Relaxed crystal structures

Cu3HfO5 (C2/m), relaxed in r2SCAN:
{"group": "C2/m", "cell": {"a": 5.322, "b": 5.314, "c": 14.056, "beta": 94.66}, "sites": [["Cu", "4g", 0, 0.25, 0], ["Cu", "4i", 0.1617, 0, 0.5815], ["Cu", "4i", 0.2097, 0, 0.8174], ["Hf", "4i", 0.3129, 0, 0.3001], ["O", "4i", 0.2472, 0, 0.9863], ["O", "8j", 0.0467, 0.2498, 0.2109], ["O", "8j", 0.084, 0.2486, 0.389]]}

Cu3HfO5 (P-1), relaxed in r2SCAN:
{"group": "P-1", "cell": {"a": 11.235, "b": 3.429, "c": 5.333, "alpha": 90.66, "beta": 73.92, "gamma": 79.98}, "sites": [["Cu", "2i", 0.1082, 0.6862, 0.9188], ["Cu", "2i", 0.1053, 0.1921, 0.4227], ["Cu", "2i", 0.3103, 0.046, 0.762], ["Hf", "2i", 0.3805, 0.3441, 0.229], ["O", "2i", 0.0012, 0.9657, 0.246], ["O", "2i", 0.2175, 0.3467, 0.095], ["O", "2i", 0.2123, 0.4095, 0.5889], ["O", "2i", 0.4219, 0.7836, 0.9397], ["O", "2i", 0.4018, 0.8289, 0.4226]]}

Cu3HfO5 (P1), relaxed in r2SCAN:
{"group": "P1", "cell": {"a": 6.654, "b": 5.763, "c": 5.242, "alpha": 91.22, "beta": 90.18, "gamma": 82.72}, "sites": [["Hf", "1a", 0.3, 0.1, 0], ["Hf", "1a", 0.6132, 0.8518, 0.4921], ["Cu", "1a", 0.5281, 0.6338, 0.9924], ["Cu", "1a", -0.0465, 0.4907, 1.0118], ["Cu", "1a", 0.7766, 0.0734, 0.0681], ["Cu", "1a", 0.0421, 0.1705, 0.5595], ["Cu", "1a", 0.237, 0.5922, 0.4936], ["Cu", "1a", 0.6509, 0.3507, 0.5237], ["O", "1a", -0.1135, -0.036, 0.3921], ["O", "1a", 0.018, 1.0282, 0.8897], ["O", "1a", 0.3513, 0.7931, 0.2476], ["O", "1a", 0.3666, 0.7964, 0.7314], ["O", "1a", 0.7214, 0.5527, 0.2556], ["O", "1a", 0.7466, 0.5839, 0.7504], ["O", "1a", 0.1362, 0.3478, 0.2685], ["O", "1a", 0.1788, 0.3893, 0.767], ["O", "1a", 0.5304, 0.1557, 0.2728], ["O", "1a", 0.5824, 0.1308, 0.7815]]}

Cu3HfO5 (P-1), relaxed in r2SCAN:
{"group": "P-1", "cell": {"a": 42.276, "b": 3.486, "c": 5.274, "alpha": 90.08, "beta": 89.36, "gamma": 89.69}, "sites": [["Cu", "1a", 0, 0, 0], ["Cu", "1g", 0, 0.5, 0.5], ["Cu", "2i", 0.0538, 0.4964, 0.9943], ["Cu", "2i", 0.0538, 0.9964, 0.4943], ["Cu", "2i", 0.1077, 0.9928, 0.9881], ["Cu", "2i", 0.1077, 0.4928, 0.4881], ["Cu", "2i", 0.1615, 0.4893, 0.9807], ["Cu", "2i", 0.1615, 0.9894, 0.4806], ["Cu", "2i", 0.2152, 0.9847, 0.9713], ["Cu", "2i", 0.2154, 0.4851, 0.4711], ["Cu", "2i", 0.2693, 0.4848, 0.9591], ["Cu", "2i", 0.269, 0.987, 0.4584], ["Cu", "2i", 0.3197, 0.9473, 0.9297], ["Hf", "2i", 0.3381, 0.2856, 0.4379], ["Hf", "2i", 0.3965, 0.7545, 0.0915], ["Hf", "2i", 0.4271, 0.2535, 0.608], ["Hf", "2i", 0.4846, 0.7513, 0.2418], ["O", "2i", 0.0269, 0.7472, 0.2472], ["O", "2i", 0.0269, 0.7492, 0.7472], ["O", "2i", 0.0807, 0.2431, 0.2413], ["O", "2i", 0.0808, 0.2462, 0.7413], ["O", "2i", 0.1346, 0.7383, 0.2345], ["O", "2i", 0.1346, 0.7437, 0.7346], ["O", "2i", 0.1884, 0.2328, 0.2263], ["O", "2i", 0.1884, 0.2423, 0.7261], ["O", "2i", 0.2424, 0.7253, 0.215], ["O", "2i", 0.242, 0.7414, 0.7156], ["O", "2i", 0.2973, 0.214, 0.2045], ["O", "2i", 0.2954, 0.2446, 0.6971], ["O", "2i", 0.3476, 0.7511, 0.1714], ["O", "2i", 0.3428, 0.7769, 0.6426], ["O", "2i", 0.388, 0.2617, 0.3751], ["O", "2i", 0.3912, 0.2551, 0.8898], ["O", "2i", 0.435, 0.7553, 0.3263], ["O", "2i", 0.4326, 0.7531, 0.8092], ["O", "2i", 0.4767, 0.2516, 0.5247], ["O", "2i", 0.4793, 0.2513, 0.0404]]}

Cu3HfO5 (P21), relaxed in r2SCAN:
{"group": "P2_1", "cell": {"a": 39.346, "b": 3.834, "c": 5.141, "beta": 85.99}, "sites": [["Cu", "2a", -0.0002, -0.0033, 0.2477], ["Cu", "2a", 0.055, 0.4917, 0.2598], ["Cu", "2a", 0.0545, -0.0083, 0.7551], ["Cu", "2a", 0.1092, -0.0034, 0.263], ["Cu", "2a", 0.1097, 0.4967, 0.7676], ["Cu", "2a", 0.1644, 0.4917, 0.2764], ["Cu", "2a", 0.1639, -0.0081, 0.7719], ["Cu", "2a", 0.2184, -0.0048, 0.2836], ["Cu", "2a", 0.2192, 0.4968, 0.7878], ["Cu", "2a", 0.2737, 0.4913, 0.3026], ["Cu", "2a", 0.2729, 0, 0.8032], ["Cu", "2a", 0.321, 0.9613, 0.3495], ["Hf", "2a", 0.3471, 0.3546, 0.8237], ["Hf", "2a", 0.3926, 0.8415, 0.3226], ["Hf", "2a", 0.4345, 0.3401, 0.773], ["Hf", "2a", 0.4787, 0.8415, 0.275], ["O", "2a", 0.027, 0.7755, 0.502], ["O", "2a", 0.0277, 0.7129, 0.0055], ["O", "2a", 0.0824, 0.2759, 0.513], ["O", "2a", 0.0818, 0.2125, 0.0096], ["O", "2a", 0.1365, 0.7768, 0.5178], ["O", "2a", 0.1371, 0.7115, 0.0213], ["O", "2a", 0.1918, 0.2795, 0.5314], ["O", "2a", 0.1912, 0.2092, 0.0278], ["O", "2a", 0.2457, 0.7854, 0.5414], ["O", "2a", 0.2464, 0.7032, 0.0457], ["O", "2a", 0.3004, 0.3028, 0.5734], ["O", "2a", 0.3015, 0.1896, 0.0584], ["O", "2a", 0.3488, 0.8389, 0.6448], ["O", "2a", 0.3499, 0.6603, 0.1496], ["O", "2a", 0.3916, 0.3366, 0.5065], ["O", "2a", 0.3913, 0.1775, 0.9893], ["O", "2a", 0.4352, 0.8345, 0.5901], ["O", "2a", 0.4352, 0.679, 0.1034], ["O", "2a", 0.4784, 0.3347, 0.4567], ["O", "2a", 0.4782, 0.1784, 0.9434]]}

HfO2 (Pmn21), no spin, relaxed in r2SCAN:
{"group": "Pmn2_1", "cell": {"a": 3.423, "b": 5.16, "c": 3.785}, "sites": [["Hf", "2a", 0, 0.238, 0], ["O", "2a", 0, 0.0554, 0.4931], ["O", "2a", 0, 0.569, 0.3456]]}

Cu3HfO5 (P21), relaxed in r2SCAN:
{"group": "P2_1", "cell": {"a": 30.456, "b": 3.5, "c": 7.261, "beta": 88.55}, "sites": [["Cu", "2a", 0.0266, 0.2586, 0.357], ["Cu", "2a", 0.0265, 0.2633, 0.857], ["Cu", "2a", 0.0797, 0.7638, 0.5778], ["Cu", "2a", 0.0797, 0.7588, 0.0781], ["Cu", "2a", 0.1327, 0.2586, 0.7924], ["Cu", "2a", 0.133, 0.2643, 0.2916], ["Cu", "2a", 0.1862, 0.7615, 0.0142], ["Cu", "2a", 0.1851, 0.7537, 0.5113], ["Cu", "2a", 0.2415, 0.25, 0.2244], ["Cu", "2a", 0.2381, 0.2599, 0.7294], ["Cu", "2a", 0.2865, 0.7694, 0.444], ["Cu", "2a", 0.2926, 0.7261, 0.9426], ["Hf", "2a", 0.369, 0.5066, 0.2576], ["Hf", "2a", 0.3608, 0.0327, 0.6868], ["Hf", "2a", 0.4606, 0.5158, 0.6125], ["Hf", "2a", 0.4493, 0.0117, 0.0366], ["O", "2a", 0.0266, 1.0588, 0.1073], ["O", "2a", 0.0266, 0.4634, 0.6072], ["O", "2a", 0.0797, 0.5582, 0.3277], ["O", "2a", 0.0796, -0.0369, 0.8277], ["O", "2a", 0.1327, 1.0599, 0.542], ["O", "2a", 0.1328, 0.4641, 0.0423], ["O", "2a", 0.1857, 0.5588, 0.7633], ["O", "2a", 0.1864, -0.0346, 0.262], ["O", "2a", 0.2401, 1.045, 0.9806], ["O", "2a", 0.237, 0.4482, 0.4734], ["O", "2a", 0.2981, 0.5415, 0.1919], ["O", "2a", 0.2886, -0.0519, 0.6988], ["O", "2a", 0.3402, 0.0285, 0.4195], ["O", "2a", 0.347, 0.5232, 0.8308], ["O", "2a", 0.3951, 0.5147, 0.5236], ["O", "2a", 0.3806, 0.0111, 0.111], ["O", "2a", 0.426, 0.0167, 0.7735], ["O", "2a", 0.437, 0.5118, 0.1776], ["O", "2a", 0.4848, 0.5158, 0.8753], ["O", "2a", 0.4719, 0.0155, 0.4696]]}

HfO2 (P21/m), no spin, relaxed in r2SCAN:
{"group": "P2_1/m", "cell": {"a": 3.828, "b": 3.458, "c": 5.411, "beta": 75.98}, "sites": [["Hf", "2e", 0.3313, 0.75, 0.7691], ["O", "2e", 0.2345, 0.25, 0.0655], ["O", "2e", 0.2664, 0.25, 0.5807]]}

Cu3HfO5 (P21), relaxed in r2SCAN:
{"group": "P2_1", "cell": {"a": 42.277, "b": 3.486, "c": 5.281, "beta": 85.83}, "sites": [["Cu", "2a", 0, -0.0001, 0.25], ["Cu", "2a", 0.0537, 0.4999, 0.2167], ["Cu", "2a", 0.0537, -0.0001, 0.7166], ["Cu", "2a", 0.1075, -0.0002, 0.1829], ["Cu", "2a", 0.1075, 0.4998, 0.6829], ["Cu", "2a", 0.1612, 0.5, 0.1481], ["Cu", "2a", 0.1612, 0, 0.6481], ["Cu", "2a", 0.2149, -0.0008, 0.1115], ["Cu", "2a", 0.215, 0.4996, 0.6114], ["Cu", "2a", 0.2689, 0.5031, 1.0725], ["Cu", "2a", 0.2685, 0.0046, 0.5717], ["Cu", "2a", 0.3193, 0.9716, 1.0181], ["Hf", "2a", 0.3377, 0.3107, 0.5172], ["Hf", "2a", 0.3964, 0.783, 0.142], ["Hf", "2a", 0.4269, 0.2844, 0.6436], ["Hf", "2a", 0.4846, 0.7858, 0.2493], ["O", "2a", 0.0269, 0.7478, 0.4833], ["O", "2a", 0.0269, 0.752, 0.9833], ["O", "2a", 0.0806, 0.2473, 0.4498], ["O", "2a", 0.0806, 0.2524, 0.9498], ["O", "2a", 0.1344, 0.7463, 0.4156], ["O", "2a", 0.1344, 0.7534, 0.9156], ["O", "2a", 0.1882, 0.2446, 0.3801], ["O", "2a", 0.1881, 0.2556, 0.8799], ["O", "2a", 0.2421, 0.741, 0.3414], ["O", "2a", 0.2416, 0.7579, 0.8427], ["O", "2a", 0.2969, 0.236, 0.3044], ["O", "2a", 0.2949, 0.2664, 0.7967], ["O", "2a", 0.3473, 0.7766, 0.2459], ["O", "2a", 0.3424, 0.8019, 0.7193], ["O", "2a", 0.3878, 0.2898, 0.43], ["O", "2a", 0.391, 0.2835, 0.9433], ["O", "2a", 0.4349, 0.7868, 0.3579], ["O", "2a", 0.4324, 0.7841, 0.8417], ["O", "2a", 0.4767, 0.2857, 0.5362], ["O", "2a", 0.4793, 0.2858, 0.0508]]}

Cu3HfO5 (P21), relaxed in r2SCAN:
{"group": "P2_1", "cell": {"a": 50.616, "b": 4.75, "c": 3.281, "beta": 90.66}, "sites": [["Hf", "2a", 0.024, 0.0098, 0.2543], ["Hf", "2a", 0.0719, 0.5089, 0.7629], ["Hf", "2a", 0.1198, 0.0095, 0.2719], ["Hf", "2a", 0.1672, 0.5, 0.7831], ["Cu", "2a", 0.2189, 0.3916, 0.449], ["Cu", "2a", 0.2172, 0.9065, 0.9844], ["Cu", "2a", 0.2692, 0.352, 0.957], ["Cu", "2a", 0.2691, 0.849, 0.4609], ["Cu", "2a", 0.3203, 0.3085, 0.4691], ["Cu", "2a", 0.3203, 0.8087, 0.9695], ["Cu", "2a", 0.3716, 0.2698, 0.9758], ["Cu", "2a", 0.3716, 0.7697, 0.4758], ["Cu", "2a", 0.4229, 0.2368, 0.4908], ["Cu", "2a", 0.4229, 0.7368, 0.9908], ["Cu", "2a", 0.4743, 0.2166, 0.9872], ["Cu", "2a", 0.4743, 0.7166, 0.4872], ["O", "2a", 0.0055, 0.2048, 0.751], ["O", "2a", 0.0533, 0.3164, 0.2595], ["O", "2a", 0.0425, 0.8158, 0.7576], ["O", "2a", 0.1008, 0.2008, 0.7681], ["O", "2a", 0.0907, 0.7025, 0.2662], ["O", "2a", 0.1474, 0.3348, 0.274], ["O", "2a", 0.1395, 0.8299, 0.7755], ["O", "2a", 0.1946, 0.1932, 0.7832], ["O", "2a", 0.1902, 0.6703, 0.2789], ["O", "2a", 0.244, 0.1176, 0.6711], ["O", "2a", 0.2431, 0.6261, 0.159], ["O", "2a", 0.2948, 0.0791, 0.7539], ["O", "2a", 0.2946, 0.5791, 0.2522], ["O", "2a", 0.346, 0.0383, 0.6862], ["O", "2a", 0.3459, 0.5384, 0.1864], ["O", "2a", 0.3972, 0.0015, 0.7641], ["O", "2a", 0.3972, 0.5015, 0.264], ["O", "2a", 0.4485, -0.0271, 0.7202], ["O", "2a", 0.4485, 0.4729, 0.2201], ["O", "2a", 0.5, -0.0382, 0.75]]}

Cu3HfO5 (P-1), relaxed in r2SCAN+U:
{"group": "P-1", "cell": {"a": 11.258, "b": 3.416, "c": 5.344, "alpha": 90.95, "beta": 74.19, "gamma": 80.17}, "sites": [["Cu", "2i", 0.1083, 0.6862, 0.919], ["Cu", "2i", 0.1062, 0.1907, 0.4217], ["Cu", "2i", 0.3108, 0.0465, 0.7608], ["Hf", "2i", 0.3809, 0.3451, 0.2281], ["O", "2i", 0.0005, 0.9625, 0.2468], ["O", "2i", 0.2179, 0.3461, 0.0947], ["O", "2i", 0.2134, 0.415, 0.5877], ["O", "2i", 0.4221, 0.781, 0.9387], ["O", "2i", 0.4027, 0.8314, 0.4212]]}

Cu3HfO5 (P21/c), relaxed in r2SCAN:
{"group": "P2_1/c", "cell": {"a": 29.136, "b": 3.724, "c": 7.314, "beta": 93.5}, "sites": [["Cu", "4e", 0.0265, 0.2477, 0.399], ["Cu", "4e", 0.0795, 0.7522, 0.1897], ["Cu", "4e", 0.1325, 0.2525, 0.4878], ["Cu", "4e", 0.1851, 0.7451, 0.2787], ["Cu", "4e", 0.2385, 0.2445, 0.0773], ["Cu", "4e", 0.2881, 0.7243, 0.8669], ["Hf", "4e", 0.3598, 0.1546, 0.1458], ["Hf", "4e", 0.4549, 0.6506, 0.1141], ["O", "4e", 0.0265, 0.056, 0.6487], ["O", "4e", 0.0795, 0.5557, 0.4401], ["O", "4e", 0.1324, 0.0555, 0.2375], ["O", "4e", 0.1857, 0.5544, 0.0291], ["O", "4e", 0.2376, 0.062, 0.8262], ["O", "4e", 0.2909, 0.5894, 0.6151], ["O", "4e", 0.3348, 0.1552, 0.4004], ["O", "4e", 0.3865, 0.6557, 0.2063], ["O", "4e", 0.4275, 0.1556, 0.0537], ["O", "4e", 0.4827, 0.689, 0.8631]]}
